Relaxed structures from a DFT study of CH3CH(CH2)NC(CH2)NC(CH3)CH3 adsorbed on Ni/Si-terminated NiSi(111)

They can include metastable forms and reference structures, such as a clean host or a free molecule. Learned potentials proposed many of the starting structures, and made any amorphous part.

A slab (C8H14N2Ni56Si64), relaxed in rev-vdW-DF2 with the first 68 atoms held:
144
Lattice="12.7812 0 0 -2.3901 12.0786 0 0 0 25" pbc="T T F"
Si 12.391 1.375 6
Si 5.402 4.395 6
Si 11.195 7.415 6
Si 4.207 10.434 6
Ni 7.761 0.351 6.214
Ni 0.773 3.371 6.214
Ni 6.566 6.391 6.214
Ni -0.422 9.41 6.214
Si 2.795 2.331 6.349
Si 8.588 5.351 6.349
Si 1.6 8.37 6.349
Si 7.393 11.39 6.349
Si 8.068 2.721 6.425
Si 1.08 5.741 6.425
Si 6.873 8.76 6.425
Si -0.115 11.78 6.425
Ni 10.09 1.681 6.56
Ni 3.102 4.701 6.56
Ni 8.895 7.721 6.56
Ni 1.907 10.74 6.56
Si 5.46 0.657 6.774
Si 11.253 3.677 6.774
Si 4.265 6.697 6.774
Si 10.058 9.716 6.774
Ni 4.741 2.824 7.511
Ni 10.534 5.844 7.511
Ni 3.546 8.863 7.511
Ni 9.339 11.883 7.511
Ni 1.213 1.257 7.78
Ni 7.007 4.277 7.78
Ni 0.018 7.296 7.78
Ni 5.811 10.316 7.78
Si 7.483 0.404 8.517
Si 0.494 3.424 8.517
Si 6.288 6.443 8.517
Si -0.701 9.463 8.517
Ni 8.646 2.4 8.731
Ni 1.658 5.42 8.731
Ni 7.451 8.439 8.731
Ni 0.463 11.459 8.731
Si 10.668 1.36 8.866
Si 3.16 1.75 8.942
Si 3.68 4.379 8.866
Si 8.953 4.77 8.942
Si 9.473 7.399 8.866
Si 1.965 7.789 8.942
Si 2.485 10.419 8.866
Si 7.758 10.809 8.942
Ni 5.182 0.71 9.077
Ni 10.975 3.73 9.077
Ni 3.987 6.749 9.077
Ni 9.78 9.769 9.077
Si 6.345 2.706 9.291
Si -0.643 5.725 9.291
Si 5.15 8.745 9.291
Si -1.838 11.765 9.291
Ni -0.167 1.853 10.028
Ni 5.627 4.873 10.028
Ni -1.362 7.892 10.028
Ni 4.432 10.912 10.028
Ni 9.087 0.286 10.296
Ni 2.099 3.305 10.296
Ni 7.892 6.325 10.296
Ni 0.903 9.345 10.296
Si 8.368 2.453 11.033
Si 1.38 5.472 11.033
Si 7.173 8.492 11.033
Si 0.185 11.512 11.033
Ni 3.718 1.418 11.218
Ni 8.333 10.483 11.186
Ni 9.509 4.472 11.288
Ni 2.558 7.482 11.252
Si 5.725 0.36 11.421
Si 11.505 3.351 11.434
Si 4.585 6.419 11.433
Si 9.845 6.82 11.377
Si 10.344 9.453 11.402
Si 4.03 3.799 11.492
Si 2.824 9.853 11.502
Si 11.044 0.724 11.599
Ni 6.043 2.738 11.566
Ni -0.918 5.741 11.56
Ni 4.858 8.795 11.595
Si 0.285 7.725 11.722
Ni -2.084 11.789 11.668
Si 1.429 1.754 11.75
Si 7.21 4.745 11.8
Si 6.029 10.799 11.777
Ni 0.692 3.909 12.511
Ni 7.666 0.902 12.559
Ni 6.503 6.956 12.633
Ni -0.537 9.878 12.601
Ni 2.967 5.372 12.849
Ni 8.756 8.335 12.751
Ni 9.926 2.285 12.906
Ni 1.644 11.396 12.922
Ni 10.308 6.356 13.538
Si 7.932 10.356 13.501
Si 3.441 1.47 13.582
Si 2.198 7.399 13.649
Ni 4.532 3.523 13.739
Si 9.117 4.354 13.677
Ni 3.268 9.525 13.726
Ni 11.635 0.277 13.933
Ni 1.077 1.788 13.927
Si 6.487 2.411 13.931
Si -0.564 5.28 13.944
Ni -0.154 7.529 13.867
Si -0.864 11.716 13.922
Si 11.867 2.831 14.042
Ni 6.843 4.697 14.005
Si 4.899 5.892 14.04
Si 5.237 8.436 13.969
Si 10.627 8.568 14.031
Ni 5.622 10.697 13.968
Si 3.67 11.9 13.992
Si 9.307 0.489 14.243
Si 2.293 3.658 14.267
Si 8.181 6.702 14.302
Si 1.051 9.521 14.305
N -0.96 10.88 15.53
N 10.103 9.25 15.652
C 10.49 10.559 15.787
H 8.006 9.469 15.949
C 9.584 11.65 15.948
C 0.245 10.145 15.999
C 8.392 7.364 16.093
H 1.311 12.067 16.085
C 8.828 8.829 16.328
H 8.585 11.412 16.314
H 12.405 0.465 16.402
H -0.564 8.152 16.517
H 9.119 6.681 16.57
H 7.444 7.237 16.642
C 1.148 11.171 16.701
H 2.13 10.728 16.924
C -0.024 8.995 16.969
H 0.944 8.62 17.336
H 0.679 11.49 17.648
C 8.984 9.046 17.839
H -0.601 9.353 17.84
H 9.288 10.072 18.083
H 9.738 8.354 18.242
H 8.027 8.843 18.341

A slab (C8H14N2Ni56Si64), relaxed in rev-vdW-DF2 with the first 68 atoms held:
144
Lattice="12.7812 0 0 -2.3901 12.0786 0 0 0 25" pbc="T T F"
Si 12.391 1.375 6
Si 5.402 4.395 6
Si 11.195 7.415 6
Si 4.207 10.434 6
Ni 7.761 0.351 6.214
Ni 0.773 3.371 6.214
Ni 6.566 6.391 6.214
Ni -0.422 9.41 6.214
Si 2.795 2.331 6.349
Si 8.588 5.351 6.349
Si 1.6 8.37 6.349
Si 7.393 11.39 6.349
Si 8.068 2.721 6.425
Si 1.08 5.741 6.425
Si 6.873 8.76 6.425
Si -0.115 11.78 6.425
Ni 10.09 1.681 6.56
Ni 3.102 4.701 6.56
Ni 8.895 7.721 6.56
Ni 1.907 10.74 6.56
Si 5.46 0.657 6.774
Si 11.253 3.677 6.774
Si 4.265 6.697 6.774
Si 10.058 9.716 6.774
Ni 4.741 2.824 7.511
Ni 10.534 5.844 7.511
Ni 3.546 8.863 7.511
Ni 9.339 11.883 7.511
Ni 1.213 1.257 7.78
Ni 7.007 4.277 7.78
Ni 0.018 7.296 7.78
Ni 5.811 10.316 7.78
Si 7.483 0.404 8.517
Si 0.494 3.424 8.517
Si 6.288 6.443 8.517
Si -0.701 9.463 8.517
Ni 8.646 2.4 8.731
Ni 1.658 5.42 8.731
Ni 7.451 8.439 8.731
Ni 0.463 11.459 8.731
Si 10.668 1.36 8.866
Si 3.16 1.75 8.942
Si 3.68 4.379 8.866
Si 8.953 4.77 8.942
Si 9.473 7.399 8.866
Si 1.965 7.789 8.942
Si 2.485 10.419 8.866
Si 7.758 10.809 8.942
Ni 5.182 0.71 9.077
Ni 10.975 3.73 9.077
Ni 3.987 6.749 9.077
Ni 9.78 9.769 9.077
Si 6.345 2.706 9.291
Si -0.643 5.725 9.291
Si 5.15 8.745 9.291
Si -1.838 11.765 9.291
Ni -0.167 1.853 10.028
Ni 5.627 4.873 10.028
Ni -1.362 7.892 10.028
Ni 4.432 10.912 10.028
Ni 9.087 0.286 10.296
Ni 2.099 3.305 10.296
Ni 7.892 6.325 10.296
Ni 0.903 9.345 10.296
Si 8.368 2.453 11.033
Si 1.38 5.472 11.033
Si 7.173 8.492 11.033
Si 0.185 11.512 11.033
Ni 3.722 1.414 11.216
Ni 8.322 10.471 11.212
Ni 9.509 4.467 11.277
Ni 2.536 7.48 11.267
Si 5.741 0.358 11.418
Si 11.51 3.37 11.421
Si 4.553 6.405 11.438
Si 9.824 6.84 11.432
Si 10.329 9.414 11.45
Si 11.016 0.751 11.505
Si 4.022 3.794 11.491
Si 2.835 9.838 11.493
Ni 6.044 2.738 11.568
Ni -0.935 5.759 11.576
Ni 4.854 8.785 11.601
Ni -2.136 11.773 11.567
Si 0.255 7.758 11.747
Si 1.433 1.718 11.771
Si 7.213 4.744 11.772
Si 6.046 10.783 11.795
Ni 0.693 3.873 12.506
Ni -0.504 9.948 12.481
Ni 7.677 0.886 12.552
Ni 6.486 6.94 12.608
Ni 1.742 11.4 12.845
Ni 9.931 2.304 12.871
Ni 2.932 5.356 12.865
Ni 8.788 8.376 12.863
Si 3.396 1.375 13.598
Ni 10.264 6.364 13.604
Si 8.021 10.402 13.613
Ni 11.554 0.402 13.734
Ni 4.49 3.473 13.719
Si 9.104 4.346 13.667
Si 2.104 7.394 13.658
Ni 3.207 9.496 13.753
Si 6.427 2.344 13.934
Ni 6.8 4.624 13.946
Si -0.589 5.264 13.922
Ni -0.244 7.529 13.863
Si -1.567 11.449 13.935
Ni 1.059 1.633 13.964
Si 11.888 2.804 14.038
Si 4.878 5.856 14.021
Si 5.192 8.4 13.963
Ni 5.621 10.663 13.977
Si 3.678 11.879 14.001
Si 9.304 0.47 14.227
Si 2.269 3.554 14.243
Si 0.93 9.604 14.225
Si 8.094 6.635 14.293
Si 10.523 8.517 14.484
N -1.464 10.221 15.364
C -0.037 10.014 15.898
H 2.729 0.099 15.998
N 9.746 8.828 16.091
C 8.033 6.994 16.168
C 10.224 10.107 16.319
H -0.306 7.89 16.432
H 6.999 6.838 16.521
H 7.724 9.107 16.517
H 8.637 6.185 16.619
C 0.455 11.273 16.612
C 8.513 8.35 16.721
C 0.034 8.839 16.877
H 1.522 11.164 16.861
H 12.665 0.012 17.03
C 9.776 11.125 17.08
H 1.08 8.703 17.19
H -0.105 11.421 17.551
H 8.901 11.03 17.719
H -0.571 9.043 17.777
C 8.699 8.213 18.239
H 9.456 7.442 18.448
H 7.752 7.903 18.704
H 9.025 9.148 18.709
